Relaxed surfaces of Ta3Zn2N (P4132)

Miller indices refer to the conventional cell with roughly a = 7.0 Å. A slab's termination, or an adsorbate's site, needn't be the most stable one. Unless it was free, the lattice is the bulk crystal's, which may come from another functional.

A (110) slab with S added as an adsorbate (8 N, 1 S, 24 Ta and 16 Zn atoms), relaxed in r2SCAN with the first 24 atoms held:
49
Lattice="6.9492 0 0 0 9.8276 0 0 0 23.9233" pbc="T T F"
Zn 4.702 0.104 6.39
Ta 5.415 2.779 6.376
Ta 3.272 4.591 6.376
Zn 3.985 7.267 6.39
Zn 2.865 1.836 6.966
Zn 5.822 5.535 6.966
N 0.869 8.599 7.267
Ta 0.282 0.816 7.465
Ta 1.455 6.554 7.465
Ta 0.869 3.685 7.808
Ta 5.995 8.152 8.112
Ta 2.692 9.046 8.112
N 6.073 2.464 8.301
N 2.614 4.907 8.301
Ta 4.343 3.685 8.749
Ta 4.937 0.805 9.111
Ta 3.75 6.566 9.111
Zn 2.239 1.731 9.474
Zn 6.448 5.64 9.474
N 4.343 8.599 9.467
Zn 1.258 7.376 10.174
Zn 0.48 9.822 10.174
Ta 6.658 2.85 10.324
Ta 2.029 4.521 10.324
Ta 5.505 7.765 11.103
Ta 3.181 9.433 11.103
Zn 3.952 2.461 11.242
Zn 4.734 4.909 11.242
Zn 5.708 0.716 11.922
N 0.869 3.685 11.944
Zn 2.978 6.655 11.922
Ta 1.46 1.632 12.318
Ta 0.278 5.738 12.318
Ta 0.869 8.599 12.72
N 2.607 0.003 13.141
N 6.079 7.366 13.141
Ta 6.169 3.243 13.301
Ta 2.517 4.128 13.3
Ta 4.343 8.599 13.63
Ta 3.784 1.638 13.933
Ta 4.902 5.732 13.933
N 4.343 3.685 14.141
Zn 6.336 0.65 14.388
Zn 2.35 6.72 14.388
Zn 1.233 2.377 14.996
Zn 0.504 4.993 14.996
Ta 6.736 7.673 15.126
Ta 1.951 9.525 15.126
S 0.865 8.602 17.047

A (110) slab with S added as an adsorbate (8 N, 1 S, 24 Ta and 16 Zn atoms), relaxed in r2SCAN with the first 24 atoms held:
49
Lattice="6.9492 0 0 0 9.8276 0 0 0 23.9233" pbc="T T F"
Zn 4.702 0.104 6.39
Ta 5.415 2.779 6.376
Ta 3.272 4.591 6.376
Zn 3.985 7.267 6.39
Zn 2.865 1.836 6.966
Zn 5.822 5.535 6.966
N 0.869 8.599 7.267
Ta 0.282 0.816 7.465
Ta 1.455 6.554 7.465
Ta 0.869 3.685 7.808
Ta 5.995 8.152 8.112
Ta 2.692 9.046 8.112
N 6.073 2.464 8.301
N 2.614 4.907 8.301
Ta 4.343 3.685 8.749
Ta 4.937 0.805 9.111
Ta 3.75 6.566 9.111
Zn 2.239 1.731 9.474
Zn 6.448 5.64 9.474
N 4.343 8.599 9.467
Zn 1.258 7.376 10.174
Zn 0.48 9.822 10.174
Ta 6.658 2.85 10.324
Ta 2.029 4.521 10.324
Ta 5.503 7.766 11.089
Ta 3.178 9.433 11.1
Zn 4.727 4.899 11.248
Zn 3.951 2.455 11.256
Zn 5.712 0.734 11.95
Zn 2.967 6.655 11.938
N 0.872 3.668 11.962
Ta 0.274 5.705 12.301
Ta 1.462 1.634 12.352
Ta 0.86 8.591 12.667
N 6.092 7.367 13.107
N 2.621 9.825 13.138
Ta 6.174 3.224 13.328
Ta 2.542 4.142 13.27
Ta 4.346 8.586 13.59
Ta 4.931 5.726 13.948
Ta 3.767 1.653 14.07
N 4.34 3.692 14.153
Zn 6.352 0.598 14.433
Zn 2.34 6.75 14.438
Zn 0.508 5.037 15.027
Ta 6.705 7.674 15.046
Zn 1.1 2.446 15.097
Ta 1.927 9.483 15.067
S 2.847 1.5 16.365

A (110) slab (12 N, 36 Ta and 24 Zn atoms), relaxed in r2SCAN:
72
Lattice="6.9492 0 0 0 9.8276 0 0 0 28.8371" pbc="T T F"
Zn 4.702 0.101 7.64
Ta 5.413 2.769 7.62
Ta 3.273 4.602 7.62
Zn 3.984 7.27 7.64
Zn 2.868 1.834 8.22
Zn 5.819 5.537 8.22
N 0.869 8.599 8.538
Ta 0.279 0.817 8.719
Ta 1.458 6.553 8.719
Ta 0.869 3.685 9.042
Ta 5.991 8.155 9.369
Ta 2.695 9.044 9.369
N 6.067 2.466 9.538
N 2.62 4.905 9.538
Ta 4.343 3.685 9.994
Ta 4.939 0.804 10.369
Ta 3.747 6.567 10.369
Zn 2.239 1.731 10.73
Zn 6.448 5.64 10.73
N 4.343 8.599 10.724
Zn 1.251 7.38 11.454
Zn 0.486 9.818 11.454
Ta 6.664 2.846 11.55
Ta 2.023 4.524 11.55
Ta 5.519 7.78 12.348
Ta 3.167 9.419 12.348
Zn 3.964 2.454 12.51
Zn 4.723 4.917 12.51
Zn 5.703 0.703 13.196
N 0.869 3.685 13.191
Zn 2.984 6.667 13.196
Ta 1.44 1.63 13.596
Ta 0.298 5.741 13.596
Ta 0.869 8.599 13.997
Ta 6.081 3.256 14.419
Ta 2.606 4.115 14.419
N 6.081 7.372 14.419
N 2.606 9.826 14.419
Ta 4.343 8.599 14.84
Ta 3.772 1.63 15.241
Ta 4.914 5.741 15.241
Zn 6.458 0.703 15.641
N 4.343 3.685 15.646
Zn 2.228 6.667 15.641
Zn 1.248 2.454 16.327
Zn 0.489 4.917 16.327
Ta 6.642 7.78 16.489
Ta 2.045 9.419 16.489
Ta 5.497 2.846 17.287
Ta 3.189 4.524 17.287
Zn 3.961 7.38 17.383
Zn 4.726 9.818 17.383
Zn 2.973 1.731 18.107
Zn 5.713 5.64 18.107
N 0.869 8.599 18.113
Ta 0.273 0.804 18.468
Ta 1.465 6.567 18.468
Ta 0.869 3.685 18.843
N 6.094 2.466 19.299
N 2.592 4.905 19.299
Ta 6.17 8.155 19.468
Ta 2.517 9.044 19.468
Ta 4.343 3.685 19.795
Ta 4.933 0.817 20.118
Ta 3.754 6.553 20.118
N 4.343 8.599 20.299
Zn 2.344 1.834 20.617
Zn 6.342 5.537 20.617
Zn 0.509 0.101 21.197
Ta 6.748 2.769 21.217
Ta 1.939 4.602 21.217
Zn 1.228 7.27 21.197

A (221) slab (20 N, 60 Ta and 40 Zn atoms), relaxed in r2SCAN with the first 40 atoms held:
120
Lattice="9.8276 0 0 4.9138 14.7414 0 0 0 26.7305" pbc="T T F"
Ta 6.969 3.015 11.238
Ta 11.056 12.835 11.228
Zn 7.371 5.851 11.255
Ta 4.088 9.679 11.438
Ta 10.23 6.559 11.638
N 6.142 9.009 11.628
Zn 4.213 2.924 12.083
Ta 5.718 14.332 12.207
N 9.828 14.332 12.207
Zn 9.126 10.998 12.331
N 11.056 4.914 12.786
Ta 5.316 7.363 12.776
Ta 9.001 4.244 12.976
Ta 6.142 1.087 13.186
Zn 12.285 8.072 13.159
Ta 11.882 10.907 13.176
Zn 12.986 13.571 13.241
Zn 4.914 11.699 13.323
Ta 3.283 0.417 13.376
Ta 1.653 2.866 13.365
N 7.371 2.866 13.365
Ta 3.283 5.316 13.355
Zn 9.828 8.775 13.408
Ta 6.142 4.646 13.544
Zn 8.072 6.903 13.49
Ta 6.969 9.567 13.555
Zn 7.371 12.402 13.572
Ta 9.001 1.489 13.755
N 1.228 0.819 13.944
Ta 10.23 13.111 13.955
Zn 4.213 9.476 14.399
N 4.914 6.142 14.523
Ta 10.632 6.142 14.523
Zn 4.213 2.808 14.648
N 11.056 11.466 15.103
Ta 5.316 13.915 15.092
Ta 9.001 10.795 15.292
Ta 6.969 2.718 15.492
Ta 6.142 7.639 15.502
Zn 12.285 14.624 15.475
Zn 9.052 4.467 7.662
Ta 10.109 9.015 8.305
N 6.115 6.476 8.373
Zn 7.408 9.731 8.511
Zn 3.055 0.532 8.627
Ta 1.229 2.825 8.628
N 2.53 4.468 8.588
Ta 4.101 5.833 8.557
Zn 3.064 8.494 8.734
Ta 6.843 12.507 8.675
Zn 9.838 13.292 8.718
Ta 8.175 2.037 8.847
Ta 6.566 4.53 8.758
Ta 8.19 6.931 8.753
Zn 4.899 10.428 8.786
Ta 11.051 6.2 8.889
Ta 11.924 11.14 8.991
Zn 12.372 14.035 8.975
N 6.14 2.479 9.189
Ta 4.164 3.144 9.191
Ta 0.389 0.063 9.342
Ta 5.706 7.91 9.811
Zn 9.133 11.13 9.759
N 9.847 7.745 9.902
Zn 9.134 4.432 10.123
Ta 5.396 0.811 10.365
N 6.13 13.124 10.494
Ta 13.913 12.415 10.623
Ta 2.079 4.373 10.845
Zn 2.459 1.539 10.877
Zn 3.179 7.03 10.902
Ta 11.046 9.26 10.886
Ta 8.179 8.597 11.042
Ta 8.194 13.536 11.003
Zn 9.841 2.21 11.105
Zn 4.92 5.135 11.067
N 12.272 11.043 11.054
Ta 6.57 11.054 11.053
Zn 8.07 0.353 11.217
Zn 9.834 3.522 15.616
Zn 8.093 5.39 15.552
Zn 4.929 0.589 15.684
Ta 3.276 6.947 15.717
N 7.365 9.426 15.683
Ta 11.482 9.426 15.69
Ta 13.099 11.878 15.682
Ta 6.132 11.204 15.844
Zn 8.09 13.438 15.824
Ta 2.075 1.339 15.897
Zn 2.453 4.19 15.901
Ta 8.985 8.05 16.138
Ta 5.349 4.927 16.274
N 11.04 7.38 16.257
Zn 9.124 1.311 16.618
N 4.93 12.723 16.827
Ta 10.619 12.569 16.908
Zn 4.246 9.32 16.965
N 6.156 3.249 17.396
Ta 10.356 5.69 17.455
Ta 4.114 2.582 17.598
Zn 7.376 6.439 17.797
Ta 7.005 9.334 17.753
Ta 6.136 14.251 17.84
Ta 8.194 3.74 17.999
Zn 9.826 10.042 17.954
Zn 7.984 11.97 18.004
Ta 13.085 13.522 17.979
Ta 6.574 1.237 18.055
Zn 3.195 5.277 18.146
Zn 4.948 7.16 18.121
Ta 11.839 7.969 18.067
N 2.569 1.194 18.175
Ta 1.249 2.812 18.158
Zn 12.328 10.747 18.203
Ta 9.035 14.581 18.199
Ta 5.194 11.452 18.428
N 11.037 14.01 18.367
N 9.891 4.319 18.825
Ta 5.713 4.473 18.967
Zn 9.08 1.093 19.079

A (310) slab (20 N, 60 Ta and 40 Zn atoms), relaxed in r2SCAN:
120
Lattice="6.9492 0 0 0 21.9752 0 0 0 26.0431" pbc="T T F"
Zn 4.704 19.111 7.631
N 0.821 17.581 7.87
N 5.985 4.886 8.124
Ta 6.609 11.074 8.139
Ta 5.053 3.118 8.227
Ta 0.682 6.122 8.353
Zn 5.805 8.325 8.423
Zn 6.519 13.814 8.375
Ta 6.087 16.649 8.39
Zn 3.96 10.212 8.557
Ta 3.815 14.842 8.589
Zn 2.332 3.761 8.728
Ta 2.047 12.323 8.697
Ta 2.641 17.396 8.651
Ta 5.469 21.707 8.657
Zn 0.468 1.824 8.781
Zn 2.904 20.393 8.827
Ta 0.303 19.275 8.88
Ta 4.236 5.889 8.982
N 2.538 7.153 9.042
Ta 1.429 8.944 9.167
Ta 3.257 1.195 9.449
Zn 4.705 12.425 9.659
N 4.39 16.492 9.695
N 0.881 10.947 9.778
Zn 1.326 15.023 9.767
Ta 6.592 4.396 10.17
N 6.049 20.387 10.238
Ta 4.949 18.463 10.264
Ta 0.908 21.621 10.418
Zn 6.432 7.223 10.618
Ta 3.752 8.198 10.599
Zn 5.712 1.74 10.655
Zn 3.958 3.64 10.743
Ta 6.053 10.063 10.652
Ta 2.006 5.87 10.795
Ta 5.547 15 10.801
Zn 0.49 17.23 10.912
Ta 2.597 10.798 11.026
Ta 0.301 12.649 11.014
Zn 2.246 19.133 11.02
Zn 2.993 13.634 11.104
Ta 4.357 21.243 11.215
Ta 1.453 2.375 11.35
N 2.628 0.548 11.385
Ta 3.173 16.481 11.484
Zn 4.701 5.806 11.835
N 0.898 4.394 11.915
N 4.312 9.869 11.945
Zn 1.232 8.469 11.985
Ta 6.666 19.766 12.237
Ta 4.916 11.9 12.522
N 6.096 13.715 12.505
Ta 0.882 15.017 12.644
Zn 6.46 0.625 12.807
Ta 3.778 1.65 12.84
Zn 5.7 17.12 12.774
Ta 6.103 3.474 12.868
Zn 3.974 19.001 12.921
Ta 5.498 8.412 13.025
Ta 2.023 21.255 13.018
Zn 0.5 10.665 13.122
Ta 2.629 4.217 13.176
Ta 0.304 6.042 13.203
Zn 2.985 7.066 13.236
Zn 2.225 12.546 13.269
Ta 4.356 14.65 13.399
N 2.621 15.951 13.538
Ta 1.441 17.767 13.521
Ta 3.192 9.9 13.806
N 4.373 3.297 14.128
N 0.838 19.798 14.098
Zn 4.707 21.197 14.058
Zn 1.226 1.886 14.208
Ta 6.647 13.185 14.559
Ta 4.928 5.316 14.693
N 6.103 7.143 14.658
Ta 0.882 8.423 14.828
Zn 6.467 16.033 14.94
Zn 5.72 10.533 15.023
Ta 3.775 17.017 15.029
Ta 6.072 18.869 15.017
Zn 3.965 12.437 15.131
Ta 5.481 1.822 15.248
Ta 2.072 14.666 15.242
Zn 0.483 4.052 15.3
Zn 2.958 0.469 15.425
Zn 2.237 5.952 15.388
Ta 2.579 19.604 15.392
Ta 0.277 21.468 15.444
Ta 4.382 8.046 15.625
N 2.575 9.28 15.805
Ta 1.475 11.204 15.779
Ta 3.117 3.295 15.873
N 0.916 13.175 16.348
Zn 4.801 14.643 16.276
N 4.356 18.719 16.265
Zn 1.231 17.241 16.384
Ta 6.732 6.496 16.594
Ta 4.904 20.723 16.876
N 6.012 0.538 17.001
Ta 0.761 1.802 17.061
Zn 6.378 9.274 17.216
Ta 3.778 10.391 17.164
Zn 5.806 3.93 17.315
Zn 3.943 5.868 17.262
Ta 5.521 17.343 17.346
Ta 1.995 7.96 17.386
Ta 6.115 12.27 17.392
Ta 0.34 14.824 17.454
Zn 0.485 19.455 17.486
Zn 2.33 21.341 17.62
Ta 4.156 1.569 17.69
Ta 2.612 13.018 17.653
Zn 3.044 15.852 17.668
Ta 1.578 4.573 17.816
N 2.51 2.805 17.919
Ta 3.134 18.593 17.905
N 4.295 12.085 18.173
Zn 1.23 10.556 18.412

A (211) slab (16 N, 48 Ta and 32 Zn atoms), relaxed in r2SCAN with the first 38 atoms held:
96
Lattice="9.8276 0 0 0 12.0363 0 0 0 25.9562" pbc="T T F"
Ta 1.228 3.164 10.937
Ta 6.969 7.176 10.924
Zn 9.126 5.301 11.097
Ta 5.316 0.502 11.388
N 6.142 2.508 11.401
Zn 0 7.738 11.501
Ta 4.088 3.164 11.633
Zn 8.072 11.75 11.705
Zn 2.457 0.859 12.11
N 2.457 4.514 12.11
Ta 6.566 4.514 12.11
Zn 2.457 8.168 12.11
Ta 0.804 10.532 12.11
N 4.914 10.532 12.11
Zn 8.072 9.313 12.515
Ta 4.088 5.863 12.587
Zn 0 1.289 12.719
N 6.142 6.52 12.82
Ta 5.316 8.526 12.832
Zn 9.126 3.726 13.124
Ta 6.969 1.851 13.297
Ta 1.228 5.863 13.284
Ta 8.197 6.52 13.516
Ta 3.283 10.532 13.541
Ta 2.055 3.164 13.761
Ta 6.142 11.188 13.774
Zn 4.213 1.289 13.934
Ta 0.402 8.526 14.225
N 1.228 10.532 14.238
Zn 4.914 3.726 14.338
Zn 3.158 7.738 14.542
Ta 9.001 11.188 14.47
Ta 1.653 0.502 14.947
N 7.371 0.502 14.947
Zn 7.371 4.156 14.947
N 0 6.52 14.947
Ta 5.718 6.52 14.947
Zn 7.371 8.883 14.947
Zn 9.148 11.752 7.557
Ta 6.92 9.82 7.717
Ta 1.209 1.841 7.79
Ta 8.337 2.378 7.935
Ta 3.135 6.385 8.052
Zn 4.117 9.189 8.115
Ta 6.119 7.33 8.235
Ta 1.953 11.153 8.163
N 1.154 6.57 8.378
Ta 0.438 4.493 8.58
Zn 4.852 11.679 8.587
Zn 3.132 3.717 8.806
Ta 9.047 7.169 8.846
Zn 7.46 4.881 9.113
Zn 7.281 0.167 9.259
Ta 5.796 2.605 9.324
Ta 1.659 8.52 9.287
N 7.413 8.528 9.284
N 9.817 2.501 9.352
Zn 3.197 1.27 9.64
Ta 8.997 9.88 9.719
Zn 4.96 5.282 9.825
N 1.225 10.528 10.001
Ta 0.411 0.492 10.051
Zn 4.208 7.727 10.305
Ta 6.125 9.867 10.423
Ta 2.021 5.876 10.456
Ta 8.198 2.49 10.73
Ta 3.288 10.542 10.682
Zn 3.196 5.291 15.334
Ta 9.018 1.841 15.391
Zn 4.878 9.311 15.493
N 1.271 2.524 15.629
Ta 0.44 4.514 15.647
Zn 4.18 11.749 15.884
Ta 6.165 1.854 16.066
Ta 1.909 9.901 16.175
Ta 8.139 6.49 16.412
Ta 3.323 2.488 16.474
Ta 1.235 7.169 16.587
Ta 7.033 11.257 16.682
Zn 9.028 9.209 16.845
Ta 5.402 4.523 17.063
N 6.111 6.566 17.217
Zn 0.017 11.704 17.195
Zn 8.123 3.723 17.32
Ta 4.05 7.168 17.32
Ta 0.806 2.413 17.625
N 2.523 8.504 17.604
Ta 6.385 8.609 17.601
Zn 2.577 4.868 17.745
Zn 2.481 0.163 17.762
N 5.037 2.629 17.753
Zn 8.138 1.33 18.069
Ta 5.141 0.66 18.242
Zn 0.11 5.145 18.217
Ta 3.969 9.876 18.169
N 5.843 10.608 18.247

A (221) slab (20 N, 60 Ta and 40 Zn atoms), relaxed in r2SCAN with the first 37 atoms held:
120
Lattice="9.8276 0 0 4.9138 14.7414 0 0 0 26.3577" pbc="T T F"
Ta 2.055 1.377 11.114
Zn 2.457 4.213 11.131
Ta 6.142 11.197 11.104
Ta 9.001 8.041 11.314
Ta 5.316 4.921 11.514
N 11.056 7.371 11.504
Zn 9.126 1.286 11.958
N 4.914 12.694 12.083
Ta 10.632 12.694 12.083
Zn 4.213 9.36 12.207
N 6.142 3.276 12.662
Ta 10.23 5.725 12.652
Ta 4.088 2.606 12.851
Zn 7.371 6.434 13.035
Ta 6.969 9.269 13.051
Zn 8.072 11.933 13.117
Ta 6.142 14.191 13.062
N 2.457 1.228 13.241
Ta 6.566 1.228 13.241
Ta 8.197 3.678 13.231
Zn 9.828 10.061 13.199
Zn 4.914 7.137 13.283
Ta 13.111 13.52 13.251
Ta 1.228 3.008 13.42
Zn 3.158 5.265 13.365
Ta 11.882 7.929 13.431
Zn 12.285 10.764 13.447
Ta 9.001 14.593 13.63
Ta 5.316 11.473 13.83
N 11.056 13.922 13.82
Zn 9.126 7.838 14.275
Ta 5.718 4.504 14.399
N 9.828 4.504 14.399
Zn 9.126 1.17 14.523
N 6.142 9.828 14.978
Ta 10.23 12.277 14.968
Ta 4.088 9.157 15.168
Ta 5.682 14.429 7.632
N 9.848 14.651 7.745
Zn 9.167 10.963 7.771
N 11.106 4.785 8.186
Ta 5.186 7.346 8.169
N 7.434 2.927 8.39
Ta 9.073 4.236 8.374
Zn 12.341 8.104 8.427
Zn 12.976 13.623 8.449
Ta 6.179 1.248 8.504
Ta 11.846 10.947 8.504
Zn 4.885 11.702 8.501
Ta 3.241 0.312 8.634
Ta 1.654 2.787 8.583
Zn 8.005 6.851 8.621
Zn 9.825 8.705 8.614
Ta 3.293 5.318 8.663
Ta 6.182 4.66 8.823
Ta 7.028 9.477 8.847
Zn 7.316 12.385 8.768
Ta 9.007 1.527 9.018
Ta 10.301 13.154 9.108
N 1.208 0.821 9.254
Zn 4.25 9.518 9.636
Zn 4.203 2.829 9.73
Ta 10.652 6.232 9.68
N 4.934 6.141 9.812
N 11.05 11.482 10.348
Ta 5.339 13.897 10.336
Ta 8.999 10.797 10.536
Ta 6.996 2.776 10.713
Zn 12.264 14.655 10.718
Zn 8.112 5.403 10.785
Ta 6.129 7.648 10.772
Zn 9.847 3.504 10.912
Ta 3.272 6.953 10.94
N 7.371 9.414 10.924
Ta 11.475 9.403 10.898
Ta 13.104 11.879 10.903
Zn 4.901 0.622 10.984
Zn 8.093 13.44 11.047
Zn 7.395 12.993 15.324
Ta 2.069 1.078 15.374
Zn 3.155 3.752 15.405
Ta 11.037 6.016 15.372
Zn 4.909 1.845 15.503
N 12.285 7.786 15.55
Ta 8.184 10.24 15.543
Zn 4.931 13.705 15.549
Ta 8.191 5.303 15.588
Ta 6.563 7.797 15.574
Zn 7.355 2.55 15.721
Ta 11.042 9.553 15.708
Zn 13.025 11.803 15.695
Ta 11.905 14.452 15.781
Ta 4.095 6.407 15.925
N 6.141 5.709 16.108
Ta 10.301 3.28 16.226
N 9.853 11.055 16.675
Zn 9.128 14.376 16.736
Zn 9.145 7.701 16.845
Ta 5.733 10.961 16.802
Ta 5.29 4.04 17.304
Ta 9.031 0.947 17.413
N 1.177 1.621 17.409
Zn 2.434 4.813 17.63
Ta 11.953 7.729 17.622
Ta 3.199 2.119 17.709
Ta 11.094 12.553 17.667
Zn 12.913 10.355 17.847
Ta 8.209 11.869 17.816
Ta 6.556 14.356 17.806
Ta 6.133 1.296 17.945
Zn 9.778 5.531 17.885
Zn 4.898 8.47 17.871
Zn 7.959 3.546 17.964
Ta 6.851 6.262 17.971
Zn 7.416 9.082 18.058
Ta 13.967 13.027 18.057
N 12.302 14.338 18.059
Ta 10.114 9.845 18.31
N 6.19 12.382 18.277
Zn 4.231 6.164 18.72

A (211) slab (16 N, 48 Ta and 32 Zn atoms), relaxed in r2SCAN:
96
Lattice="9.8276 0 0 0 12.0363 0 0 0 26.2226" pbc="T T F"
Ta 8.02 10.341 7.701
Zn 8.969 1.094 7.796
Ta 6.991 3.058 7.869
N 6.063 10.546 8.018
Ta 1.185 11.355 7.961
Zn 9.772 3.758 8.254
Ta 5.337 8.409 8.34
Zn 8.068 7.747 8.45
Ta 4.144 11.121 8.516
N 2.546 0.526 8.702
Zn 2.53 8.891 8.751
Ta 6.521 0.463 8.91
Zn 2.493 4.154 8.89
N 5.034 6.486 8.881
Ta 0.793 6.612 8.973
Zn 8.071 5.306 9.232
Ta 4.041 1.805 9.332
Zn 0.054 9.322 9.442
Ta 5.348 4.608 9.508
N 6.086 2.512 9.576
Ta 1.184 1.786 9.849
Zn 9.096 11.721 9.945
Ta 3.295 6.561 10.131
Ta 6.904 9.898 10.084
Ta 8.174 2.512 10.256
Ta 2.072 11.196 10.517
Ta 6.178 7.179 10.604
Zn 4.199 9.304 10.704
Ta 0.444 4.501 10.919
N 1.255 6.516 10.975
Zn 4.895 11.752 11.124
Ta 9.014 7.18 11.197
Zn 3.197 3.727 11.279
N 0.047 2.502 11.632
Zn 7.363 0.151 11.737
Ta 5.716 2.498 11.666
Zn 7.383 4.876 11.715
Ta 1.669 8.539 11.675
N 7.402 8.539 11.704
Zn 3.157 1.306 12.059
Ta 9.005 9.876 12.203
Zn 4.92 5.296 12.286
Ta 0.4 0.52 12.401
N 1.23 10.529 12.428
Zn 4.233 7.735 12.72
Ta 2.08 5.851 12.816
Ta 6.162 9.869 12.915
Ta 8.205 2.526 13.101
Ta 3.292 10.513 13.121
Ta 1.248 3.17 13.307
Ta 6.993 7.188 13.406
Zn 9.146 5.304 13.502
Ta 5.313 0.483 13.822
N 6.144 2.511 13.794
Zn 0.006 7.743 13.937
Ta 4.091 3.164 14.02
Zn 8.071 11.733 14.164
Zn 2.449 0.852 14.485
N 2.488 4.501 14.519
Ta 6.583 4.5 14.547
Zn 2.47 8.163 14.508
Ta 0.802 10.542 14.556
N 4.961 10.537 14.59
Zn 8.111 9.312 14.943
Ta 4.1 5.859 15.026
Zn 9.809 1.288 15.099
N 6.169 6.524 15.248
Ta 5.358 8.538 15.304
Zn 9.113 3.736 15.519
Ta 1.264 5.86 15.619
Ta 6.986 1.844 15.705
Ta 3.26 10.528 15.966
Ta 1.99 3.142 16.138
Ta 8.209 6.479 16.092
Zn 4.182 1.318 16.278
Ta 6.098 11.254 16.374
N 1.172 10.528 16.646
Ta 0.434 8.431 16.715
Zn 4.968 3.717 16.781
Ta 8.955 11.234 16.891
Zn 3.158 7.733 16.99
Ta 5.707 6.428 17.249
Ta 1.607 0.54 17.313
N 0.12 6.554 17.342
Zn 7.407 8.885 17.333
N 7.46 0.477 17.52
Zn 7.443 4.148 17.472
Ta 9.058 1.918 17.706
Zn 3.154 5.293 17.773
Ta 0.423 4.631 17.882
Zn 4.859 9.281 17.969
N 1.15 2.494 18.204
Ta 6.099 1.684 18.261
Ta 2.077 9.981 18.354
Zn 4.055 11.945 18.427
Ta 3.106 2.699 18.522

A (311) slab (20 N, 60 Ta and 40 Zn atoms), relaxed in r2SCAN with the first 43 atoms held:
120
Lattice="9.8276 0 0 4.9138 16.2972 0 0 0 25.0528" pbc="T T F"
Ta 5.316 3.084 10.593
Zn 2.457 7.513 10.643
Ta 8.197 0.99 10.917
Zn 9.828 14.393 11.241
Zn 9.828 7.831 11.317
Ta 6.566 11.112 11.279
N 12.285 11.112 11.279
Ta 3.283 4.936 11.641
Zn 12.285 14.711 11.915
Ta 10.23 2.842 11.965
Ta 6.142 5.543 11.983
Ta 6.969 8.283 11.983
Ta 4.088 12.357 11.983
Zn 3.158 2.011 12.14
Zn 9.126 10.16 12.14
Ta 5.718 0.741 12.326
N 9.828 0.741 12.326
N 11.056 4.815 12.326
N 6.142 12.964 12.326
Zn 4.213 7.619 12.513
Zn 8.072 15.768 12.513
Zn 7.371 3.068 12.738
Ta 9.001 5.421 12.669
Ta 11.882 9.496 12.669
Ta 11.056 12.236 12.669
Ta 5.316 14.937 12.688
Ta 8.197 12.842 13.012
Zn 4.914 9.948 13.336
Zn 4.914 3.386 13.412
N 7.371 6.667 13.374
Ta 11.48 6.667 13.374
Ta 8.197 0.492 13.736
Zn 7.371 10.266 14.01
Ta 1.228 1.098 14.079
Ta 2.055 3.838 14.079
Ta 9.001 7.913 14.079
Ta 10.23 14.694 14.06
Zn 4.213 5.715 14.235
Zn 12.986 13.863 14.235
N 6.142 0.37 14.422
N 11.056 8.519 14.422
Ta 5.718 12.593 14.422
N 9.828 12.593 14.422
Ta 12.915 13.606 7.62
Zn 7.452 7.192 7.814
Ta 2 0.812 7.88
Zn 13.001 10.888 7.941
Ta 10.232 11.549 7.944
Zn 4.237 2.825 8.014
Ta 9.049 4.898 7.951
N 10.965 13.756 8.016
Ta 6.113 14.558 7.958
N 10.944 5.535 8.096
N 9.977 9.549 8.125
Zn 9.01 0.078 8.163
Ta 5.736 9.706 8.325
Zn 3.242 8.311 8.39
Ta 6.981 2.181 8.508
Ta 10.301 7.582 8.525
Zn 7.468 11.98 8.471
Ta 9.026 14.276 8.513
Ta 6.204 4.822 8.577
Ta 3.078 5.478 8.774
Zn 9.761 2.46 9.094
Zn 4.973 12.291 9.188
Ta 11.472 15.541 9.216
N 7.422 15.567 9.187
Ta 8.24 9.43 9.395
Ta 4.088 0.533 9.846
Zn 2.405 2.858 9.841
Ta 5.343 7.274 9.813
Ta 11.831 12.739 9.904
Ta 11.083 9.966 9.952
Zn 8.112 6.44 10.097
Zn 14.03 14.59 10.061
N 6.145 1.134 10.18
N 4.847 5.175 10.181
Ta 10.602 5.197 10.249
N 6.196 9.235 10.245
Zn 8.081 3.884 10.434
Zn 9.116 12.069 10.431
Ta 1.199 0.383 10.541
Ta 4.106 9.876 10.576
Ta 6.97 13.955 10.565
Zn 9.116 3.192 14.577
Zn 13.022 11.32 14.586
Ta 4.076 0.985 14.721
Ta 6.924 5.05 14.748
Ta 6.161 7.818 14.697
Ta 10.254 10.48 14.758
Zn 7.349 14.914 14.791
Ta 3.315 8.342 15.233
N 2.474 2.239 15.437
Ta 6.545 2.257 15.485
Zn 9.872 5.496 15.45
Zn 4.927 15.333 15.552
Ta 8.143 12.292 15.84
Ta 11.041 12.905 16.118
Ta 4.099 3.474 16.166
Zn 2.56 5.798 16.186
Ta 5.36 10.241 16.152
Ta 11.797 15.709 16.217
Zn 8.117 9.381 16.284
Ta 10.637 8.068 16.376
Zn 9.057 1.42 16.455
N 5.062 8.24 16.504
N 6.053 4.091 16.639
N 6.073 12.166 16.641
Ta 1.185 3.304 16.691
Ta 5.306 6.231 16.718
Zn 8.073 6.871 16.72
Ta 2.118 0.679 16.763
Zn 9.006 14.89 16.767
Zn 12.409 10.477 16.886
Ta 3.982 12.95 16.857
Ta 8.011 4.164 17.035
Ta 6.449 14.001 17.28
N 12.271 14.107 17.265
Zn 4.8 0.996 17.381
Zn 9.934 10.657 17.397
